Relaxed structures: P3121 Se(10-10) on Fm-3m NaH(100)

5 cells of Se(10-10) on 10 of NaH(100), with [1-21-3] along [011]; the film is strained by +4.7% and −0.3% in the plane and −3.2% along its normal. The learned potential PET-MAD placed the film on the substrate, for up to three pairs of terminations. DFT then relaxed up to 6 Å on each side of the interface, with the rest of the substrate held and the rest of the film rigid, and the same atoms of each slab alone.

The interface (H80Na80Se90), relaxed in r2SCAN+rVV10:
250
Lattice="6.7302 0 0 0 16.8256 0 0 0 53.76" pbc="T T F"
H 3.363 0.004 7.263
H 6.728 0.004 7.263
Na 1.685 1.683 7.284
Na 5.05 1.683 7.284
H 3.363 3.369 7.263
H 6.728 3.369 7.263
Na 1.685 5.048 7.284
Na 5.05 5.048 7.284
H 3.363 6.734 7.263
H 6.728 6.734 7.263
Na 1.685 8.413 7.284
Na 5.05 8.413 7.284
H 3.363 10.099 7.263
H 6.728 10.099 7.263
Na 1.685 11.778 7.284
Na 5.05 11.778 7.284
H 3.363 13.464 7.263
H 6.728 13.464 7.263
Na 1.685 15.143 7.284
Na 5.05 15.143 7.284
Na 0.01 0.007 9.653
Na 3.375 0.007 9.653
H 1.685 1.69 9.659
H 5.051 1.69 9.659
Na 0.01 3.372 9.653
Na 3.375 3.372 9.653
H 1.685 5.055 9.659
H 5.051 5.055 9.659
Na 0.01 6.737 9.653
Na 3.375 6.737 9.653
H 1.685 8.42 9.659
H 5.051 8.42 9.659
Na 0.01 10.102 9.653
Na 3.375 10.102 9.653
H 1.685 11.785 9.659
H 5.051 11.785 9.659
Na 0.01 13.467 9.653
Na 3.375 13.467 9.653
H 1.685 15.15 9.659
H 5.051 15.15 9.659
H 0 0 12.027
H 3.365 0 12.027
Na 1.683 1.683 12.027
Na 5.048 1.683 12.027
H 0 3.365 12.027
H 3.365 3.365 12.027
Na 1.683 5.048 12.027
Na 5.048 5.048 12.027
H 0 6.73 12.027
H 3.365 6.73 12.027
Na 1.683 8.413 12.027
Na 5.048 8.413 12.027
H 0 10.095 12.027
H 3.365 10.095 12.027
Na 1.683 11.778 12.027
Na 5.048 11.778 12.027
H 0 13.46 12.027
H 3.365 13.46 12.027
Na 1.683 15.143 12.027
Na 5.048 15.143 12.027
Na 0 0 14.406
Na 3.365 0 14.406
H 1.683 1.683 14.406
H 5.048 1.683 14.406
Na 0 3.365 14.406
Na 3.365 3.365 14.406
H 1.683 5.048 14.406
H 5.048 5.048 14.406
Na 0 6.73 14.406
Na 3.365 6.73 14.406
H 1.683 8.413 14.406
H 5.048 8.413 14.406
Na 0 10.095 14.406
Na 3.365 10.095 14.406
H 1.683 11.778 14.406
H 5.048 11.778 14.406
Na 0 13.46 14.406
Na 3.365 13.46 14.406
H 1.683 15.143 14.406
H 5.048 15.143 14.406
H 0 0 16.786
H 3.365 0 16.786
Na 1.683 1.683 16.786
Na 5.048 1.683 16.786
H 0 3.365 16.786
H 3.365 3.365 16.786
Na 1.683 5.048 16.786
Na 5.048 5.048 16.786
H 0 6.73 16.786
H 3.365 6.73 16.786
Na 1.683 8.413 16.786
Na 5.048 8.413 16.786
H 0 10.095 16.786
H 3.365 10.095 16.786
Na 1.683 11.778 16.786
Na 5.048 11.778 16.786
H 0 13.46 16.786
H 3.365 13.46 16.786
Na 1.683 15.143 16.786
Na 5.048 15.143 16.786
Na 0 0 19.165
Na 3.365 0 19.165
H 1.683 1.683 19.165
H 5.048 1.683 19.165
Na 0 3.365 19.165
Na 3.365 3.365 19.165
H 1.683 5.048 19.165
H 5.048 5.048 19.165
Na 0 6.73 19.165
Na 3.365 6.73 19.165
H 1.683 8.413 19.165
H 5.048 8.413 19.165
Na 0 10.095 19.165
Na 3.365 10.095 19.165
H 1.683 11.778 19.165
H 5.048 11.778 19.165
Na 0 13.46 19.165
Na 3.365 13.46 19.165
H 1.683 15.143 19.165
H 5.048 15.143 19.165
Na 5.017 5.049 21.54
H 3.357 6.732 21.543
H 6.721 6.723 21.535
Na 1.684 8.412 21.533
Na 5.065 8.411 21.549
H 0.026 10.104 21.548
H 3.386 10.094 21.526
H 0.015 13.459 21.545
H 3.35 0 21.567
H 6.725 0.004 21.581
Na 1.657 1.687 21.565
Na 5.025 1.68 21.579
H 3.336 3.358 21.567
H 6.697 3.361 21.565
Na 1.664 5.044 21.564
Na 1.716 11.777 21.554
Na 5.066 11.775 21.553
H 3.39 13.469 21.568
Na 1.687 15.138 21.572
Na 5.059 15.142 21.567
H 4.968 1.675 23.937
H 1.612 5.048 23.892
H 4.961 5.099 23.92
Na 6.712 6.72 23.922
H 1.718 8.426 23.894
H 5.095 8.413 23.88
Na 3.421 10.053 23.881
H 1.77 11.774 23.923
H 5.105 11.76 23.93
Na 0.055 13.395 23.903
H 1.683 15.122 23.945
Na 3.363 16.767 23.948
H 1.609 1.73 24.013
Na 3.3 3.375 24.014
Na 6.656 3.359 23.985
Na 3.334 6.752 23.973
Na 0.046 10.106 24.004
H 5.08 15.154 23.979
Na 6.715 0.001 24.057
Na 3.409 13.457 24.056
Se 2.337 1.155 26.54
Se 5.027 4.523 26.605
Se 3.475 11.21 26.634
Se 6.262 14.588 26.577
Se 0.814 7.866 26.652
Se 0.082 1.207 27.354
Se 2.746 4.56 27.378
Se 4.02 14.662 27.419
Se 5.291 7.902 27.511
Se 1.236 11.27 27.496
Se 3.658 0.046 28.274
Se 6.377 3.379 28.289
Se 2.239 6.744 28.267
Se 4.875 10.134 28.292
Se 0.883 13.51 28.28
Se 3.593 2.761 30.206
Se 6.271 6.118 30.203
Se 2.223 9.489 30.215
Se 4.931 12.869 30.218
Se 0.905 16.232 30.213
Se 4.009 6.118 31.033
Se 6.688 9.481 31.036
Se 2.666 12.85 31.038
Se 5.376 16.216 31.049
Se 1.34 2.752 31.056
Se 4.93 1.613 31.848
Se 0.892 4.979 31.848
Se 3.584 8.344 31.848
Se 6.276 11.709 31.848
Se 2.238 15.074 31.848
Se 2.238 1.057 33.814
Se 4.931 4.422 33.814
Se 0.892 7.787 33.814
Se 3.585 11.152 33.814
Se 6.277 14.517 33.814
Se 6.703 1.075 34.647
Se 2.665 4.44 34.647
Se 5.357 7.805 34.647
Se 1.319 11.17 34.647
Se 4.011 14.535 34.647
Se 6.276 3.296 35.463
Se 2.238 6.661 35.463
Se 4.93 10.026 35.463
Se 0.892 13.391 35.463
Se 3.584 16.756 35.463
Se 3.585 2.739 37.429
Se 6.277 6.104 37.429
Se 2.238 9.469 37.429
Se 4.931 12.835 37.429
Se 0.892 16.2 37.429
Se 1.319 2.757 38.262
Se 4.011 6.123 38.262
Se 6.703 9.488 38.262
Se 2.665 12.853 38.262
Se 5.357 16.218 38.262
Se 4.93 1.613 39.077
Se 0.892 4.979 39.077
Se 3.584 8.344 39.077
Se 6.276 11.709 39.077
Se 2.238 15.074 39.077
Se 2.238 1.057 41.043
Se 4.931 4.422 41.043
Se 0.892 7.787 41.043
Se 3.585 11.152 41.043
Se 6.277 14.517 41.043
Se 6.703 1.075 41.876
Se 2.665 4.44 41.876
Se 5.357 7.805 41.876
Se 1.319 11.17 41.876
Se 4.011 14.535 41.876
Se 6.241 3.274 42.688
Se 2.203 6.64 42.688
Se 4.895 10.005 42.688
Se 0.857 13.37 42.688
Se 3.549 16.735 42.688
Se 3.506 2.711 44.776
Se 6.198 6.077 44.776
Se 2.16 9.442 44.776
Se 4.852 12.807 44.776
Se 0.814 16.172 44.776
Se 1.272 2.715 45.665
Se 3.964 6.08 45.665
Se 6.656 9.446 45.665
Se 2.618 12.811 45.665
Se 5.31 16.176 45.665
Se 4.795 1.523 46.418
Se 0.757 4.888 46.418
Se 3.449 8.254 46.418
Se 6.141 11.619 46.418
Se 2.103 14.984 46.418

The strained slab of P3121 Se(10-10) alone (Se90), relaxed in r2SCAN+rVV10:
90
Lattice="6.7302 0 0 0 16.8256 0 0 0 33.6" pbc="T T F"
Se 2.185 1.038 6.943
Se 4.877 4.403 6.944
Se 0.838 7.769 6.944
Se 3.532 11.134 6.944
Se 6.222 14.499 6.944
Se 6.671 1.087 7.725
Se 2.633 4.452 7.726
Se 5.324 7.818 7.726
Se 1.288 11.183 7.726
Se 3.978 14.548 7.725
Se 6.227 3.308 8.586
Se 2.188 6.674 8.586
Se 4.881 10.04 8.586
Se 0.843 13.405 8.585
Se 3.535 16.77 8.585
Se 3.514 2.717 10.556
Se 6.206 6.082 10.556
Se 2.168 9.447 10.556
Se 4.86 12.813 10.557
Se 0.822 16.178 10.556
Se 1.251 2.714 11.376
Se 3.943 6.079 11.376
Se 6.635 9.444 11.376
Se 2.597 12.809 11.376
Se 5.289 16.175 11.376
Se 4.848 1.569 12.201
Se 0.81 4.934 12.201
Se 3.502 8.299 12.201
Se 6.194 11.664 12.201
Se 2.156 15.029 12.201
Se 2.156 1.012 14.168
Se 4.848 4.377 14.168
Se 0.81 7.742 14.168
Se 3.502 11.107 14.168
Se 6.194 14.472 14.168
Se 6.62 1.03 15.001
Se 2.582 4.395 15.001
Se 5.274 7.761 15.001
Se 1.236 11.126 15.001
Se 3.928 14.491 15.001
Se 6.194 3.251 15.816
Se 2.156 6.616 15.816
Se 4.848 9.982 15.816
Se 0.81 13.347 15.816
Se 3.502 16.712 15.816
Se 3.502 2.695 17.782
Se 6.194 6.06 17.782
Se 2.156 9.425 17.782
Se 4.848 12.79 17.782
Se 0.81 16.155 17.782
Se 1.236 2.713 18.615
Se 3.928 6.078 18.615
Se 6.62 9.443 18.615
Se 2.582 12.808 18.615
Se 5.274 16.173 18.615
Se 4.848 1.569 19.431
Se 0.81 4.934 19.431
Se 3.502 8.299 19.431
Se 6.194 11.664 19.431
Se 2.156 15.029 19.431
Se 2.156 1.012 21.397
Se 4.848 4.377 21.397
Se 0.81 7.742 21.397
Se 3.502 11.107 21.397
Se 6.194 14.472 21.397
Se 6.62 1.03 22.23
Se 2.582 4.395 22.23
Se 5.274 7.761 22.23
Se 1.236 11.126 22.23
Se 3.928 14.491 22.23
Se 6.159 3.23 23.041
Se 2.121 6.595 23.041
Se 4.813 9.96 23.041
Se 0.775 13.325 23.041
Se 3.467 16.69 23.041
Se 3.424 2.667 25.13
Se 6.116 6.032 25.13
Se 2.078 9.397 25.13
Se 4.77 12.762 25.13
Se 0.732 16.127 25.13
Se 1.189 2.671 26.018
Se 3.881 6.036 26.018
Se 6.573 9.401 26.018
Se 2.535 12.766 26.018
Se 5.227 16.131 26.018
Se 4.713 1.479 26.772
Se 0.674 4.844 26.772
Se 3.366 8.209 26.772
Se 6.059 11.574 26.772
Se 2.02 14.939 26.772
